Relaxed structures from a DFT study of these cases:
- an O vacancy with added S near the interface of amorphous SiO2 on amorphous InGaZnO4 (model 2)
- an O vacancy near the interface of amorphous SiO2 on amorphous InGaZnO4 (model 2)

They can include metastable forms and reference structures, such as a clean host or a free molecule. Learned potentials proposed many of the starting structures, and made any amorphous part.

A periodic cell (Ga20In20O149SSi35Zn20, charge +3, net moment 1 μB), relaxed in r2SCAN:
245
Lattice="11 0 0 0 11 0 0 0 26.7144" pbc="T T T"
O 4.78 3.176 0.036
In 8.416 5.748 0.028
In 0.072 9.062 0.06
Zn 9.075 1.231 0.249
O 7.044 1.468 0.246
O 3.57 9.06 0.163
Zn 10.804 3.55 0.607
O 7.273 3.965 0.579
O 6.733 6.888 0.713
Zn 5.934 0.128 0.916
O 6.88 9.472 0.904
Ga 2.619 10.535 1.104
O 9.806 10.626 1.077
Zn 2.723 7.592 1.257
O 9.834 7.92 1.343
Zn 2.415 2.558 1.701
O 4.001 6.245 1.674
O 4.3 0.057 1.808
O 9.642 2.447 1.831
O 1.523 9.203 1.842
O 1.103 4.097 2.018
O 9.159 5.383 2.049
O 1.686 0.855 2.193
Zn 10.795 6.589 2.302
In 8.524 9.246 2.299
Zn 10.641 0.754 2.503
In 7.977 3.471 2.594
In 5.79 6.651 2.558
O 1.578 6.871 2.928
O 3.523 3.287 3.05
In 2.893 5.24 3.163
O 7.533 7.664 3.437
O 6.697 2.071 3.454
Ga 4.688 10.28 3.475
O 9.096 10.871 3.537
O 6.848 5.105 3.631
Ga 1.716 8.62 3.658
O 3.639 8.776 3.703
In 0.141 3.601 3.785
Ga 8.591 6.028 3.793
O 6.508 10.235 3.778
Zn 4.889 2.411 4.02
O 0.23 1.611 4.247
Zn 2.031 0.839 4.286
O 9.24 4.098 4.387
O 4.531 6.263 4.38
O 10.175 6.775 4.377
O 3.987 0.623 4.522
Ga 7.402 0.74 4.523
O 1.008 10.033 4.657
O 1.625 4.658 5.073
Zn 6.999 8.689 5.118
Zn 10.116 10.987 5.228
Ga 5.826 5.197 5.313
Ga 3.839 7.735 5.405
O 1.908 7.798 5.547
O 4.678 3.663 5.632
O 8.738 1.349 5.711
O 5.128 9.051 5.969
O 8.567 9.527 5.952
Ga 2.864 3.622 6.082
In 0.32 6.364 6.096
O 6.753 6.836 6.127
O 2.467 1.801 6.225
O 6.277 0.984 6.285
In 9.123 3.337 6.412
O 7.135 4.302 6.367
Ga 1.229 9.462 6.487
In 4.411 0.087 6.566
O 4.122 6.648 6.953
O 0.076 10.941 6.962
O 9.633 5.395 7.053
Zn 6.187 2.788 7.193
Ga 1.001 1.464 7.338
O 0.003 3.005 7.304
Ga 7.853 5.891 7.271
O 2.795 9.942 7.311
Zn 7.95 0.552 7.399
Zn 5.615 7.798 7.508
O 0.004 8.323 7.486
Ga 9.206 8.888 7.513
O 2.812 4.091 7.888
O 8.056 2.428 8.144
O 1.239 6.155 8.14
Ga 3.124 5.995 8.303
O 8.375 7.514 8.446
Zn 0.77 4.286 8.49
O 4.537 0.649 8.73
O 8.512 10.202 8.691
Zn 3.512 2.471 8.901
O 5.396 3.11 8.905
O 1.797 1.471 9.015
O 7.244 5.366 8.962
O 5.488 8.751 9.102
Ga 0.787 7.783 9.266
In 3.588 9.787 9.253
O 2.718 7.801 9.534
O 4.301 5.784 9.72
Ga 5.755 4.67 9.803
Ga 8.795 6.121 9.813
Ga 8.647 2.744 9.85
Zn 10.088 10.55 9.864
O 10.009 1.498 10.001
In 7.277 8.902 10.12
O 0.714 9.54 10.051
O 9.37 4.392 10.331
Ga 0.729 2.001 10.414
O 1.119 3.841 10.432
O 10.546 6.888 10.368
In 5.176 1.222 10.866
O 3.734 2.761 10.887
Ga 3.727 7.069 11.04
O 7.439 2.011 11.115
O 8.016 7.105 11.208
O 3.6 10.671 11.192
Zn 10.913 5.052 11.405
O 9.012 9.645 11.36
O 6.28 10.402 11.377
Ga 2.693 4.023 11.645
O 6.168 4.619 11.566
O 0.818 1.054 11.946
O 2.678 5.824 11.884
O 5.318 7.621 11.924
In 1.628 10.129 11.903
In 8.003 0.287 12.17
In 9.724 7.831 12.373
O 2.813 8.412 12.352
Zn 6.803 3.204 12.691
In 6.822 6.205 12.726
In 4.696 9.489 12.669
O 10.957 6.11 13.007
O 5.668 1.728 13.109
O 1.784 3.634 13.15
Zn 1.749 7.047 13.192
O 0.202 9.008 13.35
O 7.897 4.4 13.764
In 1.005 1.836 13.891
O 8.206 7.319 13.898
O 10.239 3.142 13.954
O 8.085 0.056 14.122
O 1.795 10.876 14.063
S 4.781 5.789 14.174
O 4.871 10.562 14.334
Si 5.082 1.131 14.536
In 0.715 4.779 14.599
Si 0.647 9.909 14.665
Si 8.986 3.751 14.775
O 3.676 1.934 14.864
O 1.728 6.54 15.162
O 10.495 10.956 15.154
Si 7.925 7.755 15.445
Si 8.912 10.595 15.404
O 6.33 8.114 15.543
O 3.663 8.239 15.546
O 1.435 3.066 15.648
Si 4.958 7.3 15.724
O 8.891 9.006 15.695
O 6.009 1.467 15.835
O 8.273 2.734 15.767
O 9.815 4.866 15.788
O 1.136 8.996 15.884
Si 2.974 2.75 16.079
Si 2.179 7.789 16.112
O 3.788 4.127 16.355
Si 7.412 1.652 16.611
O 8.199 6.648 16.587
O 8.294 0.304 16.698
O 4.839 6.439 17.064
Si 9.268 5.6 17.205
O 2.85 1.846 17.392
O 6.153 4.318 17.535
Si 4.664 4.878 17.491
O 2.323 7.506 17.671
O 7.3 2.15 18.142
O 8.625 4.478 18.142
O 10.4 6.326 18.096
O 0.567 0.796 18.401
Si 7.259 3.711 18.546
Si 1.891 1.746 18.682
O 3.954 4.687 18.903
O 1.37 3.196 19.184
Si 2.447 7.899 19.244
O 9.821 9.753 19.317
O 2.87 9.43 19.498
Si 10.756 0.068 19.615
Si 10.729 6.545 19.709
O 2.859 1.065 19.786
O 1.02 7.493 19.86
O 3.57 7.02 19.968
O 6.958 3.93 20.092
Si 3.756 5.466 20.315
O 9.798 1.128 20.403
O 10.972 5.084 20.384
O 9.569 7.401 20.461
Si 2.509 10.658 20.5
Si 1.151 3.974 20.595
Si 9.223 8.977 20.655
O 0.911 10.623 20.674
O 2.485 4.786 21.025
O 7.636 9.056 21.021
O 5.058 5.383 21.226
Si 6.369 4.496 21.484
O 0.905 2.835 21.729
Si 9.342 0.576 21.868
O 9.777 9.96 21.889
O 3.19 10.642 21.94
O 7.725 0.532 22.021
O 7.438 5.443 22.204
O 5.906 3.214 22.344
Si 7.184 10.002 22.288
O 5.595 9.869 22.371
O 10.037 1.493 23.001
Si 4.351 10.633 23.038
Si 0.467 2.249 23.166
O 9.691 4.979 23.386
O 8.9 7.393 23.381
O 4.868 1.084 23.522
Si 8.329 5.865 23.473
Si 5.327 2.611 23.695
O 7.79 9.67 23.771
O 1.404 1.21 24.031
O 3.987 3.386 24.25
O 0.542 3.475 24.215
O 0.993 6.015 24.317
O 3.791 9.868 24.346
Si 8.889 8.657 24.392
Si 10.841 4.886 24.488
O 6.482 2.802 24.833
O 7.585 5.602 24.865
O 3.293 7.296 24.885
O 10.29 9.254 24.886
Si 2.094 6.361 25.446
Si 4.031 8.658 25.37
O 5.63 8.406 25.456
Si 1.232 1.27 25.651
Si 3.491 3.525 25.77
O 8.221 8.099 25.806
O 2.747 4.939 26.006
O 10.271 4.905 26.037
O 10.824 1.851 26.213
O 2.418 2.339 26.29
O 1.548 10.814 26.3
Si 6.389 2.908 26.441
Si 6.789 8.245 26.537
O 1.337 7.17 26.637

A periodic cell (Ga20In20O149SSi35Zn20, charge +4), relaxed in r2SCAN:
245
Lattice="11 0 0 0 11 0 0 0 26.7144" pbc="T T T"
O 4.743 3.217 0.035
In 8.391 5.776 0.046
In 0.037 9.096 0.068
Zn 9.041 1.244 0.226
O 7.014 1.509 0.208
O 3.541 9.073 0.156
Zn 10.776 3.572 0.59
O 7.235 3.999 0.587
O 6.725 6.926 0.74
Zn 5.902 0.172 0.872
O 6.833 9.506 0.918
Ga 2.594 10.553 1.088
O 9.777 10.646 1.081
Zn 2.683 7.606 1.237
O 9.791 7.957 1.368
Zn 2.375 2.579 1.697
O 3.966 6.272 1.69
O 4.277 0.079 1.781
O 9.605 2.475 1.824
O 1.501 9.225 1.839
O 1.068 4.109 2.015
O 9.135 5.41 2.065
O 1.673 0.87 2.203
Zn 10.748 6.627 2.329
In 8.468 9.28 2.322
Zn 10.586 0.778 2.493
In 7.929 3.485 2.593
In 5.755 6.673 2.57
O 1.536 6.893 2.925
O 3.481 3.304 3.048
In 2.851 5.264 3.171
O 6.654 2.071 3.434
Ga 4.653 10.3 3.438
O 7.492 7.678 3.462
O 6.805 5.116 3.642
O 9.032 10.906 3.554
Ga 1.694 8.639 3.653
O 3.611 8.804 3.74
In 0.087 3.619 3.774
Ga 8.543 6.04 3.81
O 6.454 10.227 3.804
Zn 4.854 2.426 4.015
O 0.186 1.624 4.223
Zn 1.987 0.864 4.292
O 9.19 4.108 4.396
O 4.494 6.283 4.398
O 10.127 6.785 4.393
O 3.943 0.637 4.496
Ga 7.369 0.746 4.508
O 0.959 10.044 4.648
O 1.577 4.671 5.058
Zn 6.947 8.692 5.15
Zn 10.076 10.995 5.213
Ga 5.778 5.204 5.327
Ga 3.803 7.749 5.436
O 1.868 7.804 5.55
O 4.625 3.669 5.625
O 8.709 1.354 5.712
O 8.508 9.539 5.979
Ga 2.809 3.625 6.064
In 0.275 6.365 6.096
O 5.101 9.038 6.057
O 2.4 1.804 6.194
O 6.712 6.843 6.164
O 6.247 1.013 6.252
In 9.08 3.342 6.42
O 7.077 4.307 6.39
In 4.383 0.084 6.52
Ga 1.176 9.46 6.474
O 0.02 10.941 6.941
O 4.077 6.645 6.976
O 9.582 5.398 7.082
Zn 6.144 2.79 7.228
Ga 0.955 1.454 7.345
O 10.976 3.008 7.277
Ga 7.804 5.883 7.298
O 2.74 9.955 7.285
Zn 7.905 0.56 7.383
O 10.945 8.321 7.474
Ga 9.156 8.902 7.53
Zn 5.572 7.761 7.582
O 2.762 4.107 7.866
O 8.032 2.431 8.139
O 1.169 6.146 8.137
Ga 3.063 5.982 8.302
Zn 0.71 4.279 8.48
O 8.339 7.531 8.499
O 4.577 0.542 8.633
O 8.43 10.213 8.704
Zn 3.418 2.542 8.929
O 1.768 1.447 9.01
O 5.383 3.053 8.983
O 7.185 5.383 8.995
Ga 0.692 7.767 9.24
In 3.576 9.743 9.194
O 5.395 8.537 9.295
O 2.628 7.79 9.488
O 4.242 5.749 9.758
Ga 8.746 6.108 9.846
O 9.995 1.523 9.935
Ga 8.604 2.723 9.857
Ga 5.724 4.642 9.852
Zn 9.948 10.597 9.957
In 7.272 8.916 10.11
O 0.541 9.497 10.059
Ga 0.698 1.991 10.406
O 1.087 3.829 10.415
O 9.289 4.379 10.412
O 10.496 6.865 10.394
In 5.241 1.247 10.543
O 3.735 2.716 10.945
Ga 3.58 7.048 10.997
O 7.365 1.917 11.069
O 3.505 10.709 11.084
O 7.978 7.104 11.262
O 6.14 10.353 11.342
Zn 10.904 5.041 11.427
O 8.883 9.694 11.435
Ga 2.674 4 11.628
O 6.207 4.607 11.616
In 1.551 10.138 11.797
O 0.737 1.042 11.944
O 2.559 5.809 11.857
O 2.772 8.407 12.244
O 5.13 7.433 12.334
In 7.719 0.244 12.383
In 9.736 7.894 12.352
In 4.521 9.611 12.608
Zn 6.745 3.127 12.665
In 7.208 5.975 12.845
O 10.931 6.08 13.05
O 1.776 3.592 13.127
Zn 1.69 7.063 13.197
O 6.013 1.539 13.329
O 0.275 8.961 13.336
S 4.908 6.389 13.694
O 7.992 4.262 13.777
In 1.058 1.774 13.891
O 8.35 7.341 13.975
O 1.923 10.805 13.961
O 10.309 3.033 14.055
O 8.232 10.865 14.236
O 5.063 10.387 14.348
In 0.8 4.739 14.621
Si 0.783 9.866 14.632
Si 5.266 0.943 14.677
O 3.838 1.727 14.892
Si 9.063 3.654 14.851
O 1.887 6.513 15.151
O 10.676 10.946 15.152
Si 8.086 7.784 15.53
Si 9.117 10.543 15.507
O 1.614 3.009 15.602
Si 5.122 7.502 15.598
O 3.763 8.347 15.609
O 6.524 8.266 15.638
O 8.23 2.702 15.807
O 9.888 4.798 15.824
O 9.132 8.957 15.846
O 1.24 8.95 15.855
O 6.121 1.182 16.036
Si 3.139 2.64 16.046
Si 2.306 7.77 16.124
O 4.079 3.948 16.193
O 5.052 6.279 16.606
O 8.263 6.593 16.602
Si 7.534 1.554 16.723
O 8.566 0.316 16.796
Si 9.335 5.555 17.235
Si 4.753 4.858 17.342
O 2.941 1.828 17.41
O 2.462 7.499 17.68
O 6.159 4.328 17.856
O 8.697 4.42 18.149
O 10.456 6.307 18.111
O 7.383 2.102 18.222
O 0.624 0.768 18.361
O 3.739 4.952 18.569
Si 1.928 1.741 18.662
Si 7.373 3.65 18.671
O 1.363 3.181 19.144
Si 2.511 7.94 19.251
O 9.844 9.747 19.299
O 2.935 9.473 19.481
Si 10.793 0.057 19.577
Si 10.796 6.573 19.716
O 2.874 1.099 19.808
O 1.054 7.567 19.811
O 3.595 7.07 20.045
Si 3.8 5.48 20.11
O 7.297 3.773 20.258
O 9.843 1.134 20.351
O 0.095 5.13 20.406
O 9.62 7.407 20.473
Si 2.537 10.679 20.499
Si 1.237 3.973 20.56
Si 9.253 8.984 20.648
O 0.938 10.608 20.645
O 5.235 5.274 20.752
O 2.638 4.708 20.911
O 7.664 9.064 21.017
Si 6.434 4.469 21.433
O 0.976 2.869 21.724
Si 9.37 0.602 21.819
O 9.801 9.984 21.871
O 7.752 0.56 21.967
O 3.191 10.656 21.95
O 5.795 3.299 22.333
O 7.325 5.518 22.252
Si 7.202 10.039 22.258
O 5.612 9.918 22.351
O 10.058 1.528 22.947
Si 4.364 10.665 23.034
Si 0.48 2.286 23.142
O 9.617 5.012 23.393
O 8.853 7.432 23.397
O 4.864 1.123 23.519
Si 8.265 5.911 23.49
Si 5.271 2.664 23.688
O 7.794 9.73 23.758
O 1.4 1.254 24.034
O 0.493 3.51 24.196
O 3.92 3.407 24.254
O 0.938 6.048 24.307
O 3.813 9.9 24.349
Si 8.865 8.703 24.399
Si 10.788 4.915 24.476
O 6.436 2.883 24.816
O 7.538 5.661 24.896
O 3.247 7.33 24.869
O 10.283 9.274 24.879
Si 2.044 6.397 25.43
Si 4.009 8.675 25.361
O 5.605 8.4 25.466
Si 1.203 1.303 25.648
Si 3.446 3.565 25.776
O 8.199 8.168 25.821
O 10.23 4.929 26.033
O 2.7 4.98 26.005
O 10.789 1.874 26.207
O 2.373 2.379 26.309
O 1.519 10.847 26.298
Si 6.351 2.957 26.425
Si 6.763 8.276 26.55
O 1.292 7.205 26.627

A periodic cell (Ga20In20O149SSi35Zn20, charge +2), relaxed in r2SCAN:
245
Lattice="11 0 0 0 11 0 0 0 26.7144" pbc="T T T"
O 4.752 3.217 0.016
In 10.994 9.066 0.033
In 8.441 5.839 0.108
O 3.522 9.084 0.121
Zn 9.042 1.206 0.238
O 7.008 1.514 0.195
Zn 10.77 3.55 0.604
O 7.245 4.015 0.588
O 6.721 6.946 0.736
Zn 5.894 0.197 0.904
O 6.791 9.512 0.92
O 9.751 10.579 0.991
Ga 2.556 10.536 1.07
Zn 2.684 7.588 1.214
O 9.744 7.837 1.279
Zn 2.39 2.568 1.724
O 3.973 6.276 1.704
O 4.245 0.074 1.765
O 9.603 2.456 1.834
O 1.478 9.192 1.817
O 1.066 4.103 2.016
O 1.638 0.863 2.139
O 9.123 5.369 2.111
Zn 10.742 6.612 2.341
In 8.503 9.267 2.254
Zn 10.589 0.74 2.437
In 7.935 3.486 2.598
In 5.755 6.69 2.579
O 1.508 6.857 2.981
O 3.501 3.321 3.057
In 2.852 5.265 3.175
O 6.651 2.056 3.396
Ga 4.609 10.308 3.427
O 7.492 7.689 3.458
O 8.974 10.853 3.547
Ga 1.68 8.616 3.628
O 6.796 5.12 3.662
O 3.588 8.8 3.748
In 0.077 3.592 3.762
Ga 8.531 6.044 3.833
O 6.391 10.225 3.811
Zn 4.869 2.431 4.026
Zn 1.97 0.809 4.175
O 0.239 1.643 4.298
Ga 7.415 0.708 4.424
O 9.203 4.121 4.43
O 4.487 6.296 4.419
O 10.084 6.825 4.441
O 3.893 0.657 4.467
O 0.966 10.018 4.628
O 1.562 4.644 5.103
Zn 6.912 8.719 5.129
Zn 10.125 0.125 5.151
Ga 5.771 5.208 5.337
Ga 3.783 7.757 5.449
O 4.625 3.681 5.641
O 1.855 7.792 5.591
O 8.671 1.393 5.67
Ga 2.816 3.608 6.084
In 0.272 6.342 6.087
O 5.058 9.051 6.079
O 8.343 9.614 6.104
O 6.713 6.848 6.176
O 6.189 1.021 6.251
O 2.513 1.788 6.358
In 9.083 3.313 6.432
O 7.075 4.305 6.405
In 4.313 0.136 6.497
Ga 1.151 9.459 6.455
O 0.008 10.926 6.947
O 4.08 6.655 7.002
O 9.589 5.379 7.143
Zn 6.156 2.761 7.22
Zn 7.87 0.484 7.281
O 10.971 2.96 7.333
Ga 7.8 5.865 7.29
O 2.705 9.962 7.3
Ga 0.974 1.413 7.36
O 10.918 8.319 7.49
Ga 9.141 8.92 7.546
Zn 5.579 7.788 7.573
O 2.756 4.115 7.894
O 8.044 2.382 8.142
O 1.167 6.15 8.165
Ga 3.059 5.977 8.305
Zn 0.714 4.274 8.467
O 8.336 7.539 8.526
O 4.558 0.544 8.645
O 8.431 10.226 8.755
Zn 3.398 2.504 8.899
O 5.38 3.048 8.985
O 7.17 5.39 9.001
O 1.74 1.411 9.063
Ga 0.682 7.769 9.23
In 3.584 9.739 9.176
O 5.389 8.522 9.323
O 2.617 7.807 9.517
Ga 8.59 2.723 9.839
Ga 5.711 4.638 9.841
O 4.228 5.747 9.776
Ga 8.739 6.112 9.829
Zn 9.948 10.606 9.954
O 9.962 1.528 10.074
In 7.277 8.928 10.103
O 0.51 9.477 10.104
Ga 0.686 1.997 10.434
O 1.08 3.836 10.438
O 9.259 4.386 10.432
O 10.496 6.863 10.409
In 5.252 1.268 10.504
O 3.729 2.708 10.951
Ga 3.581 7.056 10.998
O 7.343 1.94 11.078
O 3.513 10.695 11.087
O 7.986 7.11 11.263
Zn 10.886 5.051 11.411
O 6.153 10.372 11.35
O 8.886 9.699 11.469
Ga 2.679 4.003 11.616
O 6.179 4.625 11.623
In 1.571 10.136 11.791
O 2.577 5.813 11.882
O 0.775 1.041 11.974
In 9.751 7.907 12.327
O 2.79 8.409 12.274
In 7.741 0.269 12.369
O 5.149 7.436 12.359
Zn 6.725 3.14 12.648
In 4.544 9.625 12.6
In 7.22 5.979 12.826
O 1.823 3.591 13.149
O 10.939 6.075 13.055
Zn 1.694 7.066 13.196
O 6.05 1.559 13.373
O 0.287 8.955 13.355
S 4.92 6.388 13.707
O 8.004 4.269 13.774
In 1.095 1.775 13.897
O 8.361 7.34 13.975
O 1.945 10.8 13.989
O 10.326 3.032 14.07
O 8.246 10.91 14.24
O 5.069 10.397 14.357
In 0.811 4.739 14.601
Si 0.798 9.864 14.64
Si 5.286 0.949 14.691
Si 9.071 3.66 14.845
O 3.857 1.738 14.903
O 1.895 6.512 15.163
O 10.692 10.945 15.163
Si 8.094 7.791 15.521
Si 9.128 10.56 15.502
O 1.627 3.021 15.618
Si 5.131 7.501 15.597
O 3.774 8.347 15.625
O 6.531 8.271 15.641
O 8.233 2.719 15.814
O 9.894 4.804 15.824
O 9.127 8.974 15.841
O 1.248 8.95 15.873
Si 3.156 2.658 16.046
O 6.128 1.181 16.066
Si 2.315 7.769 16.129
O 4.098 3.966 16.193
O 5.072 6.295 16.632
O 8.279 6.61 16.607
Si 7.548 1.567 16.73
O 8.586 0.333 16.8
Si 9.348 5.566 17.229
O 2.971 1.849 17.413
Si 4.768 4.869 17.35
O 2.476 7.494 17.687
O 6.168 4.33 17.873
O 10.481 6.311 18.099
O 7.409 2.117 18.232
O 8.705 4.444 18.158
O 0.647 0.772 18.338
O 3.747 4.951 18.575
Si 1.945 1.75 18.652
Si 7.389 3.664 18.687
O 1.373 3.185 19.139
Si 2.53 7.937 19.255
O 9.865 9.748 19.264
O 2.959 9.469 19.48
Si 10.811 0.058 19.552
Si 10.809 6.575 19.708
O 2.891 1.101 19.791
O 1.073 7.563 19.817
O 3.614 7.066 20.05
Si 3.81 5.474 20.119
O 9.863 1.144 20.312
O 7.317 3.789 20.273
O 0.1 5.13 20.393
O 9.629 7.415 20.443
Si 2.555 10.684 20.489
Si 1.239 3.971 20.561
Si 9.26 8.994 20.619
O 0.956 10.607 20.617
O 5.241 5.255 20.759
O 2.638 4.71 20.91
O 7.671 9.076 20.971
Si 6.434 4.448 21.462
O 0.977 2.862 21.712
Si 9.371 0.613 21.779
O 9.811 10.001 21.824
O 7.751 0.571 21.891
O 3.209 10.681 21.934
Si 7.212 10.05 22.222
O 5.78 3.251 22.311
O 7.288 5.481 22.322
O 5.62 9.923 22.303
O 10.045 1.54 22.909
Si 4.382 10.655 23.024
Si 0.47 2.288 23.137
O 9.61 5.036 23.402
O 8.782 7.445 23.364
O 4.895 1.097 23.537
Si 8.246 5.917 23.548
Si 5.282 2.647 23.698
O 7.821 9.775 23.709
O 1.385 1.253 24.017
O 3.922 3.384 24.241
O 0.477 3.515 24.173
O 0.944 6.034 24.289
O 3.808 9.867 24.3
Si 8.858 8.712 24.373
Si 10.779 4.92 24.485
O 6.449 2.899 24.807
O 3.244 7.317 24.842
O 10.304 9.213 24.815
O 7.572 5.682 24.968
Si 3.996 8.666 25.349
Si 2.047 6.384 25.417
O 5.59 8.39 25.443
Si 1.197 1.293 25.642
Si 3.448 3.548 25.769
O 8.168 8.245 25.798
O 10.248 4.923 26.043
O 2.712 4.968 25.98
O 10.784 1.873 26.187
O 2.377 2.367 26.284
O 1.512 10.829 26.254
Si 6.37 2.975 26.426
Si 6.741 8.293 26.542
O 1.295 7.182 26.61

A periodic cell (Ga20In20O149SSi35Zn20, charge +3, net moment 1 μB), relaxed in r2SCAN:
245
Lattice="11 0 0 0 11 0 0 0 26.7144" pbc="T T T"
O 4.733 3.207 0.029
In 8.394 5.778 0.064
In 0.034 9.069 0.072
O 3.53 9.095 0.131
Zn 9.028 1.251 0.24
O 6.998 1.5 0.206
Zn 10.769 3.563 0.599
O 7.227 3.992 0.592
O 6.72 6.925 0.742
Zn 5.88 0.167 0.873
O 6.798 9.496 0.925
Ga 2.571 10.546 1.084
O 9.747 10.636 1.066
Zn 2.698 7.592 1.216
O 9.78 7.917 1.344
Zn 2.371 2.579 1.71
O 3.97 6.259 1.696
O 4.255 0.08 1.782
O 9.6 2.462 1.831
O 1.495 9.207 1.831
O 1.054 4.112 2.017
O 9.114 5.392 2.084
O 1.638 0.871 2.17
Zn 10.743 6.61 2.338
In 8.465 9.248 2.292
Zn 10.598 0.759 2.49
In 7.936 3.488 2.6
In 5.748 6.669 2.575
O 1.515 6.869 2.969
O 3.454 3.309 3.082
In 2.842 5.269 3.172
O 6.646 2.078 3.426
Ga 4.643 10.301 3.434
O 7.479 7.68 3.464
O 9.045 10.871 3.522
Ga 1.692 8.619 3.636
O 6.8 5.115 3.658
O 3.61 8.8 3.748
In 0.089 3.598 3.774
Ga 8.533 6.041 3.822
O 6.446 10.237 3.81
Zn 4.849 2.439 4.011
Zn 1.98 0.829 4.245
O 0.192 1.612 4.247
O 9.2 4.106 4.412
O 4.49 6.284 4.413
O 10.093 6.801 4.427
O 3.933 0.643 4.482
Ga 7.343 0.756 4.512
O 0.965 10.021 4.639
O 1.56 4.65 5.091
Zn 6.938 8.703 5.146
Zn 10.079 0.012 5.206
Ga 5.774 5.205 5.336
Ga 3.801 7.752 5.444
O 4.632 3.669 5.647
O 1.872 7.793 5.578
O 8.691 1.359 5.683
O 8.484 9.568 5.994
Ga 2.813 3.608 6.07
In 0.279 6.349 6.087
O 5.092 9.047 6.069
O 6.721 6.848 6.172
O 6.224 1.014 6.255
O 2.45 1.783 6.255
In 9.085 3.325 6.422
O 7.082 4.307 6.395
In 4.343 0.113 6.508
Ga 1.174 9.45 6.463
O 0.022 10.926 6.948
O 4.088 6.646 6.991
O 9.593 5.381 7.122
Zn 6.139 2.788 7.221
O 10.976 2.975 7.297
Ga 7.81 5.872 7.291
O 2.729 9.956 7.294
Zn 7.896 0.548 7.356
Ga 0.971 1.428 7.352
O 10.94 8.315 7.481
Ga 9.16 8.909 7.525
Zn 5.582 7.771 7.581
O 2.759 4.106 7.875
O 8.042 2.417 8.137
O 1.174 6.146 8.152
Ga 3.065 5.973 8.299
Zn 0.708 4.275 8.464
O 8.342 7.542 8.505
O 4.577 0.541 8.633
O 8.432 10.219 8.707
Zn 3.408 2.534 8.925
O 1.761 1.429 9.034
O 5.384 3.051 8.987
O 7.179 5.394 8.996
Ga 0.693 7.767 9.233
In 3.587 9.742 9.185
O 5.396 8.527 9.311
O 2.627 7.801 9.501
Ga 8.601 2.727 9.847
Ga 5.722 4.643 9.846
O 4.235 5.745 9.766
Ga 8.747 6.113 9.833
Zn 9.951 10.601 9.945
O 9.982 1.526 9.991
In 7.279 8.924 10.101
O 0.527 9.487 10.078
Ga 0.695 1.995 10.416
O 1.085 3.834 10.418
O 9.276 4.385 10.421
O 10.498 6.865 10.398
In 5.249 1.262 10.519
O 3.732 2.711 10.954
Ga 3.582 7.052 10.995
O 7.359 1.931 11.07
O 3.511 10.705 11.083
O 7.985 7.11 11.258
O 6.149 10.366 11.34
Zn 10.9 5.048 11.415
O 8.885 9.701 11.439
Ga 2.676 4.003 11.621
O 6.198 4.618 11.618
In 1.563 10.139 11.791
O 2.569 5.813 11.868
O 0.754 1.043 11.955
O 5.141 7.436 12.342
In 9.746 7.903 12.334
O 2.782 8.411 12.257
In 7.73 0.258 12.373
In 4.535 9.62 12.601
Zn 6.739 3.136 12.655
In 7.218 5.981 12.833
O 10.935 6.082 13.048
O 1.786 3.595 13.128
Zn 1.693 7.067 13.194
O 0.28 8.963 13.34
O 6.037 1.551 13.351
S 4.917 6.39 13.697
O 8 4.269 13.774
In 1.074 1.777 13.891
O 8.357 7.346 13.972
O 1.934 10.806 13.97
O 10.314 3.03 14.066
O 8.242 10.885 14.233
O 5.068 10.394 14.348
In 0.803 4.742 14.609
Si 0.792 9.868 14.632
Si 5.278 0.948 14.682
Si 9.066 3.659 14.849
O 3.85 1.736 14.893
O 1.892 6.513 15.152
O 10.685 10.948 15.156
Si 8.091 7.79 15.524
Si 9.124 10.554 15.503
O 1.623 3.019 15.603
Si 5.127 7.502 15.595
O 3.769 8.348 15.613
O 6.528 8.269 15.637
O 8.225 2.717 15.811
O 9.892 4.803 15.824
O 9.13 8.968 15.844
O 1.244 8.951 15.858
Si 3.148 2.65 16.043
O 6.124 1.181 16.051
Si 2.311 7.77 16.122
O 4.091 3.957 16.193
O 5.061 6.288 16.616
O 8.273 6.603 16.601
Si 7.54 1.564 16.728
O 8.577 0.33 16.794
Si 9.342 5.563 17.233
Si 4.762 4.865 17.346
O 2.951 1.837 17.406
O 2.467 7.495 17.678
O 6.166 4.333 17.864
O 10.468 6.311 18.106
O 7.395 2.112 18.229
O 8.702 4.434 18.152
O 0.632 0.771 18.35
O 3.745 4.952 18.572
Si 1.934 1.745 18.655
Si 7.382 3.661 18.681
O 1.37 3.183 19.141
Si 2.521 7.939 19.248
O 9.853 9.746 19.286
O 2.946 9.472 19.471
Si 10.8 0.058 19.566
Si 10.804 6.574 19.713
O 2.883 1.1 19.795
O 1.066 7.565 19.812
O 3.606 7.071 20.042
Si 3.808 5.48 20.114
O 9.852 1.138 20.334
O 7.308 3.789 20.267
O 0.1 5.129 20.399
O 9.629 7.41 20.464
Si 2.546 10.681 20.488
Si 1.241 3.972 20.561
Si 9.26 8.988 20.641
O 0.948 10.607 20.629
O 5.24 5.273 20.756
O 2.641 4.71 20.91
O 7.671 9.064 21.001
Si 6.441 4.476 21.45
O 0.98 2.865 21.719
Si 9.37 0.608 21.802
O 7.752 0.561 21.934
O 9.809 9.994 21.854
O 3.2 10.664 21.935
Si 7.208 10.04 22.245
O 5.797 3.296 22.332
O 7.316 5.526 22.277
O 5.617 9.917 22.322
O 10.049 1.54 22.928
Si 4.375 10.661 23.02
Si 0.474 2.288 23.14
O 9.609 5.015 23.397
O 8.851 7.44 23.404
O 4.88 1.115 23.506
Si 8.259 5.92 23.524
Si 5.275 2.658 23.69
O 7.8 9.746 23.74
O 1.385 1.25 24.028
O 3.916 3.39 24.248
O 0.491 3.514 24.186
O 0.933 6.045 24.3
O 3.816 9.89 24.32
Si 8.858 8.713 24.403
Si 10.779 4.915 24.478
O 6.434 2.88 24.818
O 7.542 5.67 24.924
O 3.236 7.332 24.854
O 10.273 9.285 24.889
Si 2.042 6.391 25.421
Si 3.999 8.678 25.352
O 5.591 8.386 25.455
Si 1.186 1.295 25.646
Si 3.437 3.552 25.771
O 8.18 8.202 25.821
O 10.234 4.922 26.037
O 2.703 4.974 25.987
O 10.771 1.873 26.194
O 2.361 2.373 26.297
O 1.499 10.837 26.285
Si 6.346 2.954 26.43
Si 6.744 8.271 26.547
O 1.292 7.19 26.622
